Relaxed surfaces of LaV3O9 (C2221)

Miller indices refer to the conventional cell with roughly a = 9.1 Å, b = 11.9 Å, c = 7.7 Å. A slab's termination, or an adsorbate's site, needn't be the most stable one. Unless it was free, the lattice is the bulk crystal's, which may come from another functional.

A (010) slab (4 La, 36 O and 12 V atoms), relaxed in r2SCAN with the first 22 atoms held:
52
Lattice="7.7595 0 0 0 9.052 0 0 0 29.1411" pbc="T T F"
O 6.444 3.246 11.843
O 5.195 5.806 11.843
O 0.495 1.221 12.915
O 3.384 7.831 12.915
O 3.593 1.629 13.13
O 0.287 7.423 13.13
O 5.82 0 13.168
V 4.155 0.181 13.701
V 7.484 8.871 13.701
O 0.172 4.478 13.804
O 3.707 4.574 13.804
O 4.052 0.048 15.337
O 7.587 9.004 15.337
V 0.275 4.345 15.44
V 3.604 4.707 15.44
O 7.473 2.897 16.011
O 1.94 4.526 15.973
O 4.167 6.155 16.011
O 4.375 3.305 16.226
O 7.264 5.747 16.226
O 2.564 1.28 17.298
O 1.316 7.772 17.298
O 4.349 0.329 7.884
O 7.291 8.723 7.884
O 1.94 0 9.162
V 3.674 0.31 9.305
V 0.206 8.742 9.305
O 3.966 1.791 10.104
O 7.674 7.261 10.104
O 7.36 1.156 10.266
O 4.279 7.896 10.266
O 1.25 3.301 11.198
O 2.63 5.751 11.198
V 7.755 2.228 11.547
V 3.884 6.824 11.547
La 3.859 3.477 11.643
La 0.021 5.575 11.643
La 7.738 1.049 17.498
La 3.901 8.003 17.498
V 3.875 2.298 17.594
V 0.005 6.754 17.594
O 5.13 1.225 17.943
O 6.509 7.827 17.943
O 3.48 3.37 18.875
O 0.4 5.682 18.875
O 0.086 2.735 19.037
O 3.794 6.317 19.037
V 7.553 4.216 19.836
V 4.086 4.836 19.836
O 5.82 4.526 19.979
O 0.469 4.197 21.257
O 3.411 4.855 21.257

A (110) slab (4 La, 36 O and 12 V atoms), relaxed in r2SCAN with the first 22 atoms held:
52
Lattice="7.5032 0 0 0 7.7595 0 0 0 28.4554" pbc="T T F"
O 3.505 5.82 11.577
V 2.97 4.155 11.754
V 3.189 7.484 12.043
O 4.443 3.384 12.398
V 6.128 3.88 12.41
O 1.746 4.052 12.847
O 4.518 0.287 12.853
O 1.805 7.587 12.923
O 6.942 2.564 13.047
La 6.889 0 13.416
O 6.52 5.195 13.366
La 0.614 3.88 15.04
O 0.983 1.316 15.089
O 0.561 6.444 15.408
O 5.699 3.707 15.532
O 5.757 0.172 15.609
O 2.985 4.167 15.603
V 1.375 0 16.046
O 3.06 7.264 16.058
V 4.314 3.604 16.412
V 4.533 0.275 16.701
O 3.998 1.94 16.878
O 2.932 1.451 7.835
La 2.823 3.938 8.08
O 0.446 4.252 8.15
O 2.985 6.355 8.166
O 5.224 3.781 8.346
O 0.328 7.137 8.625
V 3.406 0.121 8.739
O 5.144 0.066 8.756
V 6.721 3.619 9.08
O 7.155 1.972 9.304
V 6.778 0.216 9.472
O 2.522 3.538 10.266
O 2.95 0.45 10.432
O 6.606 4.257 10.756
O 6.833 7.524 11.082
O 0.67 3.644 17.373
O 0.898 0.378 17.699
O 4.553 4.33 18.024
O 4.981 7.418 18.189
V 0.725 4.095 18.984
O 0.348 5.851 19.152
V 0.782 7.499 19.375
O 2.36 3.946 19.699
V 4.098 4.001 19.716
O 7.175 3.257 19.831
O 2.279 7.661 20.11
O 7.057 0.372 20.306
O 4.518 2.475 20.29
La 4.68 0.058 20.376
O 4.571 5.331 20.621

A (130) slab (6 La, 54 O and 18 V atoms), relaxed in r2SCAN with the first 48 atoms held:
78
Lattice="7.7595 0 0 0 14.8383 0 0 0 29.8586" pbc="T T F"
O 0.495 14.081 12.01
O 3.593 14.541 12.041
V 3.88 10.369 12.185
O 2.564 9.348 12.346
La 0 9.215 12.693
O 5.82 13.066 12.734
O 5.195 9.561 12.83
V 3.604 3.451 12.914
O 4.167 5.006 12.853
O 3.384 11.847 12.994
V 0.275 3.12 13.06
V 4.155 13.447 13.148
O 7.264 4.719 13.214
V 7.484 13.115 13.294
O 1.316 7.005 13.378
O 0.287 11.56 13.355
O 1.94 3.5 13.474
La 3.88 7.352 13.515
O 6.444 7.219 13.862
V 0 6.197 14.023
O 7.473 2.025 14.167
O 4.375 2.485 14.198
O 7.587 13.896 14.737
O 4.052 13.985 14.698
O 3.707 9.225 15.121
O 0.172 9.137 15.16
O 0.495 5.798 15.66
O 3.593 6.258 15.692
V 3.88 2.086 15.835
O 2.564 1.065 15.997
La 0 0.932 16.344
O 5.82 4.783 16.384
O 5.195 1.278 16.48
O 4.167 11.562 16.503
O 3.384 3.564 16.645
V 3.604 10.006 16.564
V 0.275 9.675 16.71
V 4.155 5.164 16.799
V 7.484 4.832 16.945
O 7.264 11.274 16.864
O 0.287 3.277 17.006
O 1.316 13.56 17.029
O 1.94 10.055 17.125
La 3.88 13.907 17.165
O 6.444 13.774 17.513
V 0 12.753 17.674
O 7.473 8.58 17.817
O 4.375 9.041 17.849
O 4.402 11.132 7.763
O 7.218 10.614 8.017
O 1.957 11.143 8.951
V 3.642 11.635 9.047
O 3.831 13.325 9.213
V 0.219 11.12 9.301
O 7.545 12.842 9.637
O 1.356 0.354 9.652
La 3.842 0.603 9.995
O 6.303 0.386 10.129
V 0.023 14.438 10.314
O 7.653 10.052 10.619
O 4.254 10.75 10.557
O 3.752 2.688 11.455
O 0.148 2.552 11.573
O 4.028 5.732 18.286
O 7.632 5.596 18.404
O 3.773 13.07 19.24
O 0.374 12.372 19.302
V 3.902 8.684 19.545
O 2.423 7.898 19.729
La 7.722 7.681 19.864
O 5.236 7.929 20.206
O 3.665 10.279 20.222
O 7.711 9.797 20.646
V 4.098 12.001 20.558
V 7.521 11.486 20.812
O 5.837 11.979 20.908
O 3.339 12.508 21.842
O 0.523 11.99 22.095
